Relaxed structures from a DFT study of Cu at the coincidence interface of Mo(001) with TiN(001)

They can include metastable forms and reference structures, such as a clean host or a free molecule. Learned potentials proposed many of the starting structures, and made any amorphous part.

A periodic cell (1 Cu and 127 Mo atoms), relaxed in r2SCAN:
128
Lattice="12.6031 0 0 0 12.6031 0 0 0 12.6031" pbc="T T T"
Cu -0.001 0.001 -0.001
Mo 3.1 0.001 0
Mo 6.301 0.001 0
Mo 9.503 0 0
Mo 0 3.101 -0.001
Mo 6.301 3.15 -0.001
Mo 3.151 3.152 -0.001
Mo 9.452 3.151 0
Mo 0 6.302 0
Mo 3.15 6.303 -0.001
Mo 6.301 6.302 0
Mo 9.453 6.302 0
Mo -0.001 9.503 0
Mo 3.15 9.454 -0.001
Mo 6.301 9.454 0
Mo 9.452 9.453 0.001
Mo 1.584 1.586 1.584
Mo 4.726 1.575 1.573
Mo 7.875 1.574 1.574
Mo 11.017 1.587 1.585
Mo 1.574 4.728 1.573
Mo 4.724 4.725 1.574
Mo 7.879 4.725 1.573
Mo 11.03 4.728 1.573
Mo 1.573 7.877 1.573
Mo 4.724 7.88 1.575
Mo 7.879 7.88 1.574
Mo 11.028 7.876 1.574
Mo 1.586 11.019 1.585
Mo 4.726 11.031 1.572
Mo 7.875 11.03 1.573
Mo 11.016 11.017 1.587
Mo -0.001 0.001 3.099
Mo 6.301 0.001 3.148
Mo 0.001 3.151 3.15
Mo 6.301 3.15 3.149
Mo 0 6.302 3.148
Mo 3.149 6.302 3.149
Mo 9.454 6.302 3.15
Mo 6.301 9.454 3.149
Mo 3.151 0.001 3.151
Mo 9.452 0.001 3.15
Mo 3.151 3.152 3.15
Mo 9.452 3.152 3.152
Mo 6.301 6.302 3.154
Mo 0 9.453 3.15
Mo 3.151 9.453 3.15
Mo 9.452 9.453 3.151
Mo 1.573 1.575 4.726
Mo 4.724 1.575 4.724
Mo 7.879 1.575 4.724
Mo 11.03 1.574 4.726
Mo 1.574 4.725 4.723
Mo 4.726 4.727 4.726
Mo 7.877 4.726 4.726
Mo 11.029 4.725 4.723
Mo 1.574 7.88 4.723
Mo 4.726 7.878 4.726
Mo 7.877 7.878 4.726
Mo 11.029 7.879 4.723
Mo 1.573 11.03 4.727
Mo 4.723 11.03 4.723
Mo 7.879 11.03 4.724
Mo 11.029 11.03 4.727
Mo 0 0.001 6.301
Mo 3.148 0.001 6.302
Mo 6.301 0.001 6.301
Mo 9.455 0.001 6.301
Mo 0 3.15 6.301
Mo 3.149 3.15 6.301
Mo 6.301 3.156 6.301
Mo 9.453 3.15 6.301
Mo 0 6.302 6.301
Mo 3.155 6.302 6.301
Mo 6.301 6.302 6.301
Mo 9.447 6.302 6.302
Mo 6.302 9.448 6.301
Mo -0.001 9.455 6.301
Mo 3.149 9.454 6.301
Mo 9.453 9.454 6.301
Mo 1.573 1.574 7.875
Mo 4.724 1.574 7.878
Mo 7.879 1.575 7.879
Mo 11.03 1.574 7.876
Mo 1.573 4.725 7.879
Mo 4.726 4.726 7.877
Mo 7.877 4.726 7.876
Mo 11.028 4.724 7.879
Mo 1.574 7.879 7.879
Mo 4.726 7.878 7.877
Mo 7.877 7.877 7.877
Mo 11.028 7.879 7.879
Mo 1.573 11.03 7.876
Mo 4.723 11.03 7.879
Mo 7.879 11.029 7.879
Mo 11.03 11.03 7.877
Mo 6.301 6.302 9.448
Mo 0 0.001 9.504
Mo 3.151 0.001 9.452
Mo 6.301 0.001 9.455
Mo 9.452 0.001 9.451
Mo 0 3.151 9.452
Mo 3.15 3.151 9.451
Mo 6.301 3.15 9.453
Mo 9.451 3.152 9.452
Mo -0.001 6.302 9.454
Mo 3.149 6.302 9.453
Mo 9.453 6.302 9.454
Mo -0.001 9.453 9.453
Mo 3.15 9.452 9.451
Mo 6.301 9.454 9.454
Mo 9.451 9.453 9.452
Mo 1.587 1.588 11.016
Mo 4.727 1.575 11.029
Mo 7.876 1.573 11.03
Mo 11.017 1.585 11.018
Mo 1.574 4.728 11.029
Mo 4.724 4.725 11.029
Mo 7.879 4.725 11.028
Mo 11.029 4.727 11.029
Mo 1.573 7.877 11.03
Mo 4.724 7.879 11.029
Mo 7.879 7.879 11.028
Mo 11.029 7.877 11.03
Mo 1.585 11.017 11.018
Mo 4.727 11.03 11.028
Mo 7.877 11.029 11.029
Mo 11.018 11.018 11.018

A periodic cell (1 Cu and 128 Mo atoms), relaxed in r2SCAN:
129
Lattice="12.6031 0 0 0 12.6031 0 0 0 12.6031" pbc="T T T"
Mo 6.391 0.006 0.006
Mo 9.376 0.005 0.01
Mo 3.185 3.185 0.009
Mo 6.325 3.168 0.007
Mo 9.444 3.169 0.007
Mo 12.585 3.183 0.009
Mo 3.17 6.307 0.006
Mo 6.316 6.308 0.007
Mo 9.456 6.307 0.008
Mo 12.6 6.308 0.008
Mo 3.186 9.43 0.008
Mo 6.325 9.447 0.005
Mo 9.444 9.446 0.007
Mo 12.585 9.434 0.01
Mo 3.567 0.011 0.185
Mo 12.192 0.013 0.193
Mo 1.583 1.589 1.543
Mo 1.582 11.028 1.544
Mo 4.8 1.623 1.634
Mo 7.884 1.597 1.602
Mo 10.968 1.627 1.64
Mo 1.585 4.737 1.565
Mo 4.739 4.736 1.578
Mo 7.884 4.74 1.577
Mo 11.031 4.737 1.581
Mo 1.583 7.88 1.565
Mo 4.738 7.88 1.58
Mo 7.884 7.875 1.577
Mo 11.032 7.879 1.579
Mo 4.798 10.993 1.633
Mo 7.884 11.018 1.601
Mo 10.97 10.992 1.637
Mo 0.009 6.307 3.147
Mo 3.158 6.308 3.145
Mo 3.154 9.456 3.15
Mo 0.007 0.006 3.179
Mo 3.157 0.005 3.177
Mo 6.324 0.005 3.182
Mo 9.443 0.006 3.184
Mo 0.013 3.159 3.152
Mo 3.153 3.159 3.152
Mo 6.313 3.172 3.173
Mo 9.455 3.173 3.174
Mo 6.309 6.307 3.159
Mo 9.461 6.308 3.158
Mo 6.313 9.444 3.172
Mo 9.454 9.443 3.174
Mo 0.013 9.457 3.152
Mo 1.584 1.577 4.71
Mo 4.733 1.582 4.739
Mo 7.884 1.581 4.75
Mo 11.036 1.582 4.742
Mo 1.584 4.731 4.711
Mo 4.734 4.734 4.721
Mo 7.884 4.731 4.729
Mo 11.036 4.733 4.723
Mo 1.583 7.883 4.711
Mo 4.734 7.882 4.721
Mo 7.885 7.883 4.727
Mo 11.036 7.88 4.722
Mo 1.584 11.037 4.71
Mo 4.733 11.033 4.739
Mo 7.884 11.033 4.749
Mo 11.037 11.032 4.74
Mo 0.012 0.006 6.321
Mo 3.154 0.005 6.32
Mo 6.309 0.005 6.319
Mo 9.462 0.005 6.321
Mo 0.006 3.156 6.292
Mo 3.159 3.155 6.292
Mo 6.312 3.156 6.31
Mo 9.458 3.156 6.31
Mo 0.009 6.307 6.284
Mo 3.158 6.306 6.282
Mo 6.309 6.307 6.303
Mo 9.461 6.307 6.302
Mo 0.006 9.458 6.29
Mo 3.16 9.457 6.289
Mo 6.311 9.458 6.309
Mo 9.458 9.458 6.31
Mo 1.583 4.746 7.85
Mo 1.583 7.864 7.849
Mo 1.584 1.581 7.854
Mo 4.736 1.575 7.878
Mo 7.887 1.579 7.886
Mo 11.035 1.575 7.881
Mo 4.75 4.736 7.858
Mo 7.885 4.731 7.874
Mo 11.02 4.734 7.86
Mo 4.751 7.877 7.857
Mo 7.887 7.883 7.873
Mo 11.02 7.877 7.858
Mo 1.583 11.033 7.853
Mo 4.737 11.036 7.878
Mo 7.887 11.035 7.885
Mo 11.034 11.039 7.878
Mo 3.202 3.22 9.397
Mo 12.57 3.222 9.397
Mo 3.175 6.306 9.429
Mo 12.595 6.306 9.43
Mo 3.206 9.389 9.391
Mo 12.566 9.389 9.394
Mo 0 0.006 9.486
Mo 3.164 0.006 9.485
Mo 6.312 0.005 9.463
Mo 9.456 0.005 9.466
Mo 6.314 3.16 9.453
Mo 9.458 3.16 9.453
Mo 6.318 6.307 9.454
Mo 9.452 6.306 9.455
Mo 6.314 9.453 9.451
Mo 9.458 9.453 9.454
Mo 1.587 1.991 10.849
Mo 1.591 10.607 10.836
Mo 4.76 1.606 11.019
Mo 7.885 1.591 11.025
Mo 11.011 1.608 11.024
Mo 4.746 4.747 11.024
Mo 7.885 4.736 11.024
Mo 11.025 4.747 11.026
Mo 1.584 4.813 11.024
Mo 1.583 7.797 11.024
Mo 4.747 7.866 11.026
Mo 7.885 7.878 11.024
Mo 11.024 7.867 11.025
Mo 4.759 11.007 11.021
Mo 7.885 11.023 11.024
Mo 11.012 11.007 11.023
Cu 1.572 12.593 11.811

A periodic cell (1 Cu, 73 Mo, 36 N and 36 Ti atoms), relaxed in r2SCAN with the first 26 atoms held:
146
Lattice="6.3013 6.3013 0 -6.3013 6.3013 0 -0.3913 -0.3913 23.6406" pbc="T T T"
Ti 0.128 2.231 19.224
N -2.032 6.373 19.151
Ti 2.118 4.221 19.257
N -4.114 4.291 19.339
Ti 0.077 6.375 19.267
Ti -2.03 8.482 19.267
Ti 2.101 8.51 19.252
Ti 0.106 10.506 19.252
Ti -2.035 4.213 19.351
N 0.045 4.298 19.352
N 4.235 4.281 19.358
N 2.178 6.338 19.358
Ti -4.191 6.37 19.351
Ti 4.269 6.372 19.354
N 0.043 8.448 19.354
N -4.107 8.45 19.352
N 0.029 0.049 19.465
N -2.054 2.132 19.465
Mo -3.588 4.816 21.495
Mo -0.289 4.812 21.5
Mo 2.977 5.08 21.509
Mo -3.592 8.115 21.5
Mo -0.277 8.128 21.508
Mo -0.518 1.585 21.584
Mo 3.044 7.966 21.555
Mo -0.438 11.449 21.555
Mo 0.067 2.17 0.998
Mo -3.088 5.317 0.989
Mo 0.054 5.32 0.979
Mo 3.194 5.297 0.99
Mo -3.083 8.459 0.981
Mo 0.048 8.453 0.984
Mo 3.191 8.469 1.002
Mo 0.064 11.597 1.002
Mo -1.52 3.744 2.539
Mo 1.633 3.736 2.531
Mo -4.662 6.884 2.539
Mo -1.517 6.887 2.516
Mo 1.625 6.883 2.534
Mo -1.52 10.029 2.534
Mo 1.63 10.034 2.543
Mo 4.781 6.884 2.586
Mo 0.057 2.162 4.129
Mo 0.055 5.32 4.143
Mo -3.087 8.46 4.145
Mo -3.095 5.31 4.157
Mo 3.204 5.307 4.156
Mo 0.054 8.46 4.167
Mo 3.196 8.461 4.152
Mo 0.056 11.601 4.151
Mo -1.53 3.744 5.689
Mo 1.641 3.745 5.688
Mo -4.662 6.875 5.688
Mo -1.519 6.887 5.71
Mo 1.632 6.885 5.714
Mo 4.769 6.874 5.704
Mo -1.519 10.037 5.715
Mo 1.629 10.035 5.717
Mo 0.056 2.16 7.201
Mo -3.094 5.31 7.322
Mo 3.205 5.308 7.318
Mo 0.056 5.354 7.298
Mo -3.051 8.461 7.298
Mo 0.054 8.459 7.331
Mo 3.163 8.461 7.297
Mo 0.056 11.568 7.298
Mo -1.395 3.613 8.752
Mo 1.511 3.614 8.752
Mo -4.792 7.007 8.751
Mo 4.905 7.008 8.757
Mo -1.581 6.823 8.893
Mo 1.694 6.822 8.89
Mo -1.583 10.1 8.893
Mo 1.697 10.098 8.889
Cu 0.056 8.462 10.134
Mo 0.057 2.155 10.569
Mo 0.062 5.736 10.653
Mo -2.673 8.464 10.65
Mo 2.776 8.46 10.658
Mo 0.059 11.183 10.657
Mo -2.181 4.391 10.991
Mo 2.292 4.397 10.993
Mo -4.015 6.226 10.993
Mo 4.127 6.231 10.999
Ti 0.06 8.465 12.682
N 0.058 6.346 12.797
N -2.059 8.463 12.794
N 2.174 8.46 12.811
N 0.056 10.579 12.812
N 0.055 2.158 12.887
Ti 0.055 0.111 12.97
Ti -1.993 2.16 12.97
Ti 2.107 2.164 12.973
Ti -4.197 4.208 13
Ti 0.06 4.209 12.97
N -2.044 4.262 13.016
N 2.159 4.262 13.024
N -4.144 6.361 13.017
Ti -1.99 6.414 12.986
Ti 2.107 6.413 12.999
N 4.259 6.362 13.03
Ti -1.992 10.512 12.997
Ti -2.041 4.257 15.043
Ti -4.148 6.362 15.043
N -2.045 6.361 15.036
Ti 0.06 6.381 15.027
Ti -2.023 8.465 15.028
N 0.059 8.463 14.991
N -2.052 2.161 15.082
Ti 0.057 2.161 15.12
N -4.142 4.263 15.065
N 0.056 4.271 15.069
Ti 2.155 4.259 15.062
N 4.259 4.264 15.065
N -6.244 6.354 15.083
N 2.161 6.363 15.066
Ti 4.262 6.365 15.063
N -4.134 8.46 15.069
Ti 2.14 8.463 15.053
Ti 0.057 10.545 15.052
Ti 0.041 0.057 17.244
Ti -2.047 2.144 17.244
N 0.056 2.16 17.189
N -2.045 4.25 17.203
Ti -4.127 4.278 17.179
Ti 0.039 4.282 17.196
N 2.159 4.263 17.182
Ti 4.259 4.288 17.198
N -4.155 6.361 17.203
Ti -2.049 6.355 17.183
N 0.065 6.364 17.171
Ti 2.183 6.363 17.197
N 4.262 6.366 17.223
Ti -4.124 8.443 17.196
N -2.041 8.47 17.171
Ti 0.046 8.451 17.185
N 2.159 8.463 17.174
N 0.058 10.563 17.174
Mo -1.912 6.494 22.949
Mo 1.241 3.345 22.995
Mo -1.909 3.367 23.033
Mo -5.039 6.496 23.032
Mo 1.221 6.499 22.992
Mo -1.906 9.627 22.992
Mo 1.232 9.635 23.002
Mo 4.384 6.488 23.181

A periodic cell (1 Cu, 73 Mo, 36 N and 36 Ti atoms), relaxed in r2SCAN with the first 26 atoms held:
146
Lattice="6.3013 6.3013 0 -6.3013 6.3013 0 -0.3913 -0.3913 23.6406" pbc="T T T"
Ti 0.128 2.231 19.224
N -2.032 6.373 19.151
Ti 2.118 4.221 19.257
N -4.114 4.291 19.339
Ti 0.077 6.375 19.267
Ti -2.03 8.482 19.267
Ti 2.101 8.51 19.252
Ti 0.106 10.506 19.252
Ti -2.035 4.213 19.351
N 0.045 4.298 19.352
N 4.235 4.281 19.358
N 2.178 6.338 19.358
Ti -4.191 6.37 19.351
Ti 4.269 6.372 19.354
N 0.043 8.448 19.354
N -4.107 8.45 19.352
N 0.029 0.049 19.465
N -2.054 2.132 19.465
Mo -3.588 4.816 21.495
Mo -0.289 4.812 21.5
Mo 2.977 5.08 21.509
Mo -3.592 8.115 21.5
Mo -0.277 8.128 21.508
Mo -0.518 1.585 21.584
Mo 3.044 7.966 21.555
Mo -0.438 11.449 21.555
Mo 0.076 2.162 0.997
Mo -3.081 5.31 0.982
Mo 0.064 5.314 0.975
Mo 3.203 5.289 0.985
Mo 0.056 8.445 0.977
Mo -3.074 8.451 0.976
Mo 3.199 8.459 0.998
Mo 0.072 11.587 0.996
Mo -1.507 3.731 2.531
Mo 1.645 3.725 2.526
Mo -4.65 6.872 2.536
Mo -1.506 6.876 2.509
Mo 1.636 6.872 2.532
Mo -1.51 10.018 2.536
Mo 1.641 10.024 2.534
Mo 4.793 6.872 2.582
Mo 0.073 2.147 4.134
Mo -3.078 5.295 4.143
Mo 0.073 5.304 4.131
Mo 3.22 5.294 4.143
Mo -3.075 8.446 4.131
Mo 0.068 8.449 4.14
Mo 3.214 8.445 4.14
Mo 0.071 11.591 4.139
Mo -1.501 3.717 5.672
Mo 1.66 3.723 5.681
Mo -4.648 6.862 5.688
Mo -1.503 6.864 5.686
Mo 1.653 6.866 5.703
Mo 4.793 6.855 5.699
Mo -1.505 10.023 5.723
Mo 1.652 10.018 5.691
Mo 0.088 2.129 7.231
Mo -3.068 5.286 7.315
Mo 0.075 5.325 7.288
Mo 3.219 5.295 7.302
Mo -3.056 8.422 7.289
Mo 0.072 8.443 7.263
Mo 3.194 8.443 7.286
Mo 0.095 11.574 7.291
Mo -1.392 3.613 8.756
Mo 1.53 3.587 8.753
Mo -1.549 6.81 8.828
Mo -4.652 6.873 8.838
Mo 4.932 6.989 8.756
Mo 1.716 10.071 8.823
Mo 1.74 6.778 8.896
Mo -1.602 10.116 8.914
Mo 0.056 8.474 10.02
Mo -2.81 8.443 10.503
Mo 0.073 11.323 10.507
Mo 0.039 2.171 10.566
Mo 0.035 5.699 10.646
Mo 2.827 8.489 10.642
Mo -2.263 4.475 10.922
Mo 2.289 4.38 11.004
Mo 4.142 6.226 11.009
Cu -4.144 6.358 11.203
Ti 0.065 8.457 12.576
N 0.042 6.35 12.823
N -2.07 8.459 12.808
N 2.17 8.476 12.837
N 0.059 10.59 12.826
N 0.049 2.162 12.886
Ti 0.065 0.106 12.987
Ti -1.999 2.189 12.959
Ti 2.108 2.153 12.991
Ti 0.03 4.213 12.963
Ti -4.213 4.255 12.986
N -2.071 4.289 12.979
N 2.149 4.266 13.02
Ti -2.039 6.43 12.975
Ti 2.098 6.424 13.001
N 4.254 6.371 13.024
Ti -1.974 10.494 12.964
N -4.164 6.379 13.11
Ti -2.054 4.268 15.027
N -2.046 6.367 15.029
Ti 0.055 6.389 15.034
Ti -2.021 8.472 15.044
N 0.055 8.468 15.021
N 0.048 0.057 15.089
N -2.059 2.168 15.075
Ti 0.047 2.172 15.114
N 2.162 2.168 15.075
N -4.148 4.264 15.057
N 0.048 4.278 15.063
Ti 2.153 4.264 15.052
N 4.257 4.267 15.055
Ti -4.147 6.363 15.097
N 2.155 6.368 15.062
Ti 4.255 6.366 15.053
Ti 2.131 8.469 15.061
Ti 0.051 10.54 15.071
Ti 0.032 0.061 17.245
Ti -2.049 2.147 17.241
N 0.053 2.163 17.189
Ti -4.125 4.276 17.185
N -2.047 4.253 17.2
Ti 0.034 4.284 17.191
N 2.156 4.266 17.181
Ti 4.256 4.292 17.2
N -4.158 6.364 17.222
Ti -2.044 6.356 17.188
N 0.063 6.368 17.177
Ti 2.18 6.366 17.187
N 4.259 6.37 17.222
Ti -4.127 8.449 17.195
N -2.041 8.473 17.178
Ti 0.043 8.452 17.195
N 2.156 8.465 17.18
N 0.056 10.565 17.181
Mo -1.909 6.488 22.947
Mo 1.247 3.34 22.993
Mo -1.905 3.363 23.029
Mo -5.034 6.491 23.029
Mo 1.227 6.493 22.993
Mo -1.902 9.624 22.995
Mo 1.24 9.632 22.998
Mo 4.388 6.482 23.179

A periodic cell (1 Cu, 73 Mo, 36 N and 36 Ti atoms), relaxed in r2SCAN with the first 26 atoms held:
146
Lattice="6.3013 6.3013 0 -6.3013 6.3013 0 -0.3913 -0.3913 23.6406" pbc="T T T"
Ti 0.128 2.231 19.224
N -2.032 6.373 19.151
Ti 2.118 4.221 19.257
N -4.114 4.291 19.339
Ti 0.077 6.375 19.267
Ti -2.03 8.482 19.267
Ti 2.101 8.51 19.252
Ti 0.106 10.506 19.252
Ti -2.035 4.213 19.351
N 0.045 4.298 19.352
N 4.235 4.281 19.358
N 2.178 6.338 19.358
Ti -4.191 6.37 19.351
Ti 4.269 6.372 19.354
N 0.043 8.448 19.354
N -4.107 8.45 19.352
N 0.029 0.049 19.465
N -2.054 2.132 19.465
Mo -3.588 4.816 21.495
Mo -0.289 4.812 21.5
Mo 2.977 5.08 21.509
Mo -3.592 8.115 21.5
Mo -0.277 8.128 21.508
Mo -0.518 1.585 21.584
Mo 3.044 7.966 21.555
Mo -0.438 11.449 21.555
Mo 0.068 2.14 0.993
Mo -3.088 5.286 0.979
Mo 0.055 5.292 0.975
Mo 3.195 5.266 0.98
Mo -3.081 8.427 0.976
Mo 0.048 8.421 0.976
Mo 3.189 8.436 0.998
Mo 0.064 11.564 0.995
Mo -1.522 3.699 2.529
Mo 1.634 3.691 2.52
Mo -4.663 6.837 2.529
Mo -1.518 6.842 2.514
Mo 1.624 6.838 2.531
Mo -1.521 9.984 2.529
Mo 1.628 9.989 2.538
Mo 4.78 6.837 2.576
Mo 0.057 2.103 4.111
Mo 3.206 5.248 4.134
Mo -3.097 5.251 4.133
Mo 0.055 5.258 4.141
Mo -3.085 8.401 4.135
Mo 0.054 8.399 4.145
Mo 3.196 8.401 4.144
Mo 0.056 11.541 4.14
Mo -1.53 3.67 5.665
Mo 1.641 3.671 5.664
Mo -4.664 6.806 5.669
Mo -1.522 6.808 5.709
Mo 1.633 6.807 5.712
Mo 4.769 6.804 5.685
Mo -1.519 9.966 5.705
Mo 1.629 9.964 5.707
Mo 0.055 2.072 7.176
Mo -3.097 5.228 7.291
Mo 3.208 5.226 7.289
Mo 0.056 5.252 7.292
Mo -3.045 8.376 7.286
Mo 0.053 8.367 7.282
Mo 3.155 8.376 7.286
Mo 0.056 11.479 7.279
Mo -1.445 3.504 8.716
Mo 1.557 3.502 8.719
Mo -4.803 6.913 8.732
Mo 4.917 6.913 8.737
Mo -1.636 6.659 8.91
Mo 1.748 6.655 8.908
Mo -1.557 10.003 8.893
Mo 1.669 10.001 8.889
Mo 0.057 8.172 10.042
Cu 0.056 5.12 10.217
Mo 0.054 2.11 10.523
Mo -2.69 8.455 10.663
Mo 2.801 8.452 10.664
Mo 0.06 11.113 10.687
Mo -2.284 4.375 10.946
Mo 2.399 4.38 10.947
Mo -4.056 6.213 11.005
Mo 4.171 6.216 11.011
Ti 0.06 8.507 12.739
N -2.069 8.483 12.838
N 0.056 2.197 12.869
Ti 0.062 4.318 12.907
N 2.186 8.482 12.852
N 0.057 10.599 12.86
Ti 0.057 0.131 12.985
Ti -1.979 2.186 12.975
Ti 2.092 2.189 12.979
Ti -4.184 4.219 13.011
N -2.032 4.297 12.977
N 2.15 4.298 12.986
N -4.148 6.383 13.02
Ti -1.945 6.436 12.966
N 0.06 6.419 12.996
Ti 2.067 6.436 12.974
N 4.265 6.384 13.033
Ti -2.003 10.523 13.008
Ti -2.025 4.283 15.02
N 0.057 4.288 15.049
Ti 2.141 4.286 15.04
Ti -4.153 6.383 15.042
N -2.044 6.382 15.034
Ti -2.025 8.478 15.037
N 0.06 8.49 15.027
N 0.058 0.074 15.089
N -2.049 2.184 15.079
Ti 0.058 2.188 15.111
N 2.166 2.182 15.066
N -4.133 4.28 15.07
N 4.253 4.281 15.071
Ti 0.063 6.402 15.09
N 2.162 6.384 15.064
Ti 4.267 6.386 15.061
Ti 2.142 8.477 15.062
Ti 0.059 10.568 15.071
Ti 0.04 0.067 17.243
Ti -2.046 2.155 17.24
N 0.056 2.171 17.184
Ti -4.123 4.29 17.182
N -2.043 4.259 17.199
Ti 0.039 4.289 17.203
N 2.158 4.273 17.177
Ti 4.258 4.3 17.198
N -4.155 6.372 17.206
Ti -2.054 6.362 17.192
N 0.065 6.375 17.199
Ti 2.19 6.371 17.209
N 4.263 6.377 17.225
Ti -4.124 8.457 17.189
N -2.042 8.48 17.179
Ti 0.046 8.462 17.196
N 2.162 8.473 17.181
N 0.059 10.575 17.182
Mo -1.912 6.476 22.948
Mo 1.239 3.328 22.99
Mo -1.909 3.354 23.029
Mo -5.038 6.479 23.027
Mo 1.221 6.481 22.989
Mo -1.907 9.611 22.989
Mo 1.233 9.618 23
Mo 4.383 6.472 23.177

A periodic cell (1 Cu, 73 Mo, 36 N and 36 Ti atoms), relaxed in r2SCAN with the first 26 atoms held:
146
Lattice="6.3013 6.3013 0 -6.3013 6.3013 0 -0.3913 -0.3913 23.6406" pbc="T T T"
Ti 0.128 2.231 19.224
N -2.032 6.373 19.151
Ti 2.118 4.221 19.257
N -4.114 4.291 19.339
Ti 0.077 6.375 19.267
Ti -2.03 8.482 19.267
Ti 2.101 8.51 19.252
Ti 0.106 10.506 19.252
Ti -2.035 4.213 19.351
N 0.045 4.298 19.352
N 4.235 4.281 19.358
N 2.178 6.338 19.358
Ti -4.191 6.37 19.351
Ti 4.269 6.372 19.354
N 0.043 8.448 19.354
N -4.107 8.45 19.352
N 0.029 0.049 19.465
N -2.054 2.132 19.465
Mo -3.588 4.816 21.495
Mo -0.289 4.812 21.5
Mo 2.977 5.08 21.509
Mo -3.592 8.115 21.5
Mo -0.277 8.128 21.508
Mo -0.518 1.585 21.584
Mo 3.044 7.966 21.555
Mo -0.438 11.449 21.555
Mo 0.061 2.165 0.998
Mo -3.095 5.311 0.982
Mo 0.047 5.316 0.975
Mo 3.188 5.292 0.982
Mo 0.042 8.447 0.976
Mo -3.088 8.453 0.977
Mo 3.184 8.463 0.997
Mo 0.058 11.59 0.996
Mo -1.53 3.734 2.534
Mo 1.622 3.727 2.523
Mo -4.673 6.875 2.533
Mo -1.529 6.877 2.515
Mo 1.614 6.877 2.526
Mo -1.529 10.02 2.526
Mo 1.622 10.027 2.545
Mo 4.77 6.874 2.584
Mo 0.045 2.15 4.132
Mo -3.106 5.3 4.14
Mo 0.041 5.307 4.131
Mo 3.192 5.296 4.142
Mo -3.101 8.448 4.132
Mo 0.045 8.451 4.139
Mo 3.188 8.451 4.139
Mo 0.045 11.594 4.139
Mo -1.544 3.726 5.681
Mo 1.618 3.724 5.669
Mo -4.681 6.862 5.679
Mo -1.537 6.87 5.7
Mo 1.618 6.868 5.688
Mo 4.759 6.865 5.705
Mo -1.539 10.026 5.689
Mo 1.62 10.027 5.727
Mo 0.03 2.134 7.229
Mo -3.102 5.304 7.303
Mo 0.041 5.329 7.288
Mo 3.184 5.288 7.311
Mo -3.078 8.448 7.287
Mo 0.041 8.447 7.262
Mo 3.173 8.427 7.289
Mo 0.022 11.58 7.289
Mo -4.812 6.994 8.749
Mo -1.411 3.593 8.751
Mo 1.512 3.617 8.755
Mo 1.665 6.81 8.824
Mo 4.771 6.876 8.845
Mo -1.597 10.072 8.826
Mo -1.62 6.787 8.901
Mo 1.721 10.125 8.914
Mo 0.076 8.482 10.021
Mo 2.931 8.439 10.495
Mo 0.036 11.345 10.484
Mo 0.078 2.186 10.568
Mo -2.708 8.491 10.645
Mo 0.089 5.712 10.657
Mo 2.371 4.48 10.926
Mo -2.176 4.375 11.002
Mo -4.027 6.226 11.002
Cu 4.256 6.359 11.211
Ti 0.052 8.453 12.585
N 0.073 6.349 12.826
N -2.055 8.477 12.822
N 2.185 8.455 12.826
N 0.052 10.588 12.827
N 0.059 2.161 12.886
Ti 0.048 0.105 12.986
Ti -1.997 2.151 12.987
Ti 2.111 2.191 12.964
Ti -4.216 4.189 12.963
Ti 0.087 4.212 12.964
N -2.035 4.264 13.012
N 2.186 4.288 12.992
N -4.14 6.369 13.011
Ti -1.982 6.423 12.989
Ti 2.157 6.429 12.986
Ti -1.974 10.559 12.982
N 4.279 6.38 13.124
Ti -2.04 4.263 15.035
Ti 2.166 4.268 15.048
Ti -4.141 6.363 15.034
N -2.04 6.365 15.034
Ti 0.065 6.387 15.035
Ti -2.017 8.47 15.036
N 0.064 8.468 15.02
N -2.047 2.169 15.088
Ti 0.069 2.172 15.114
N -4.14 4.265 15.053
N 0.064 4.278 15.064
N -6.235 6.357 15.089
N 2.162 6.369 15.059
Ti 4.261 6.363 15.118
N -4.126 8.467 15.063
Ti 2.136 8.47 15.071
Ti 0.065 10.54 15.071
N -2.035 10.566 15.058
Ti 0.047 0.06 17.245
Ti -2.044 2.149 17.244
N 0.059 2.163 17.188
Ti -4.123 4.282 17.182
N -2.042 4.253 17.203
Ti 0.041 4.284 17.192
N 2.162 4.265 17.179
Ti 4.261 4.285 17.204
N -4.152 6.363 17.203
Ti -2.047 6.358 17.178
N 0.067 6.367 17.177
Ti 2.181 6.364 17.203
N 4.266 6.369 17.243
Ti -4.121 8.446 17.191
N -2.037 8.472 17.177
Ti 0.048 8.451 17.195
N 2.161 8.466 17.181
N 0.061 10.565 17.182
Mo -1.917 6.49 22.949
Mo 1.238 3.341 22.992
Mo -1.913 3.364 23.03
Mo -5.043 6.493 23.029
Mo 1.219 6.493 22.989
Mo -1.911 9.625 22.989
Mo 1.229 9.633 23.006
Mo 4.381 6.485 23.179
